Relaxed crystal structures

LiZn2AlS4 (Pc), relaxed in r2SCAN+rVV10:
{"group": "Pn", "cell": {"a": 7.55, "b": 6.604, "c": 6.219, "beta": 89.87}, "sites": [["Al", "2a", 0.125, 0.8335, 0], ["Li", "2a", 0.3748, 0.3346, 0.0007], ["Zn", "2a", 0.6267, 0.8405, 0.0004], ["Zn", "2a", 0.8766, 0.3279, 0.0014], ["S", "2a", 0.1285, 0.8323, 0.3631], ["S", "2a", 0.3811, 0.3351, 0.3862], ["S", "2a", 0.623, 0.8462, 0.3757], ["S", "2a", 0.8711, 0.323, 0.3765]]}

LiZn8Be6AlS16 (P1), relaxed in r2SCAN+rVV10:
{"group": "P1", "cell": {"a": 8.717, "b": 7.302, "c": 8.705, "alpha": 89.97, "beta": 87.2, "gamma": 90.02}, "sites": [["Al", "1a", 0.0443, 0.1209, 0.033], ["Li", "1a", 0.2954, 0.3799, 0.292], ["Be", "1a", 0.7107, 0.8697, 0.2095], ["Be", "1a", 0.9601, 0.625, 0.4631], ["Be", "1a", 0.547, 0.1261, 0.5356], ["Be", "1a", 0.2194, 0.8731, 0.6984], ["Be", "1a", 0.7853, 0.377, 0.7838], ["Be", "1a", 0.4628, 0.6316, 0.954], ["Zn", "1a", 0.0501, 0.6267, 0.0477], ["Zn", "1a", 0.7061, 0.3828, 0.2043], ["Zn", "1a", 0.2987, 0.8685, 0.29], ["Zn", "1a", 0.9587, 0.1247, 0.4635], ["Zn", "1a", 0.5482, 0.6231, 0.5395], ["Zn", "1a", 0.2121, 0.3795, 0.6963], ["Zn", "1a", 0.7886, 0.8732, 0.7901], ["Zn", "1a", 0.4633, 0.1226, 0.9466], ["S", "1a", 0.0059, 0.3718, 0.8881], ["S", "1a", 0.8578, 0.6425, 0.2419], ["S", "1a", 0.5268, 0.3583, 0.4027], ["S", "1a", 0.8515, 0.1088, 0.2172], ["S", "1a", 0.0373, 0.8764, 0.8773], ["S", "1a", 0.2694, 0.1274, 0.138], ["S", "1a", 0.0929, 0.3922, 0.4694], ["S", "1a", 0.293, 0.623, 0.1284], ["S", "1a", 0.5413, 0.8895, 0.3922], ["S", "1a", 0.7877, 0.6123, 0.6437], ["S", "1a", 0.3581, 0.1108, 0.7058], ["S", "1a", 0.6073, 0.3924, 0.9588], ["S", "1a", 0.1064, 0.8594, 0.4883], ["S", "1a", 0.7571, 0.137, 0.6493], ["S", "1a", 0.3584, 0.6418, 0.7372], ["S", "1a", 0.6085, 0.8603, 0.9922]]}

ZnBeS2 (P41212), relaxed in r2SCAN+rVV10:
{"group": "P4_12_12", "cell": {"a": 6.181, "c": 7.294}, "sites": [["Be", "4a", 0.1743, 0.1743, 0], ["Zn", "4a", 0.8271, 0.8271, 0], ["S", "8b", 0.3288, 0.2927, 0.7664]]}

ZnBeS2 (Pmc21), relaxed in r2SCAN+rVV10:
{"group": "Pmc2_1", "cell": {"a": 3.587, "b": 6.279, "c": 5.941}, "sites": [["Zn", "2a", 0, 0.3287, 0], ["Be", "2b", 0.5, 0.8398, -0.0035], ["S", "2a", 0, 0.3169, 0.3897], ["S", "2b", 0.5, 0.8545, 0.3527]]}
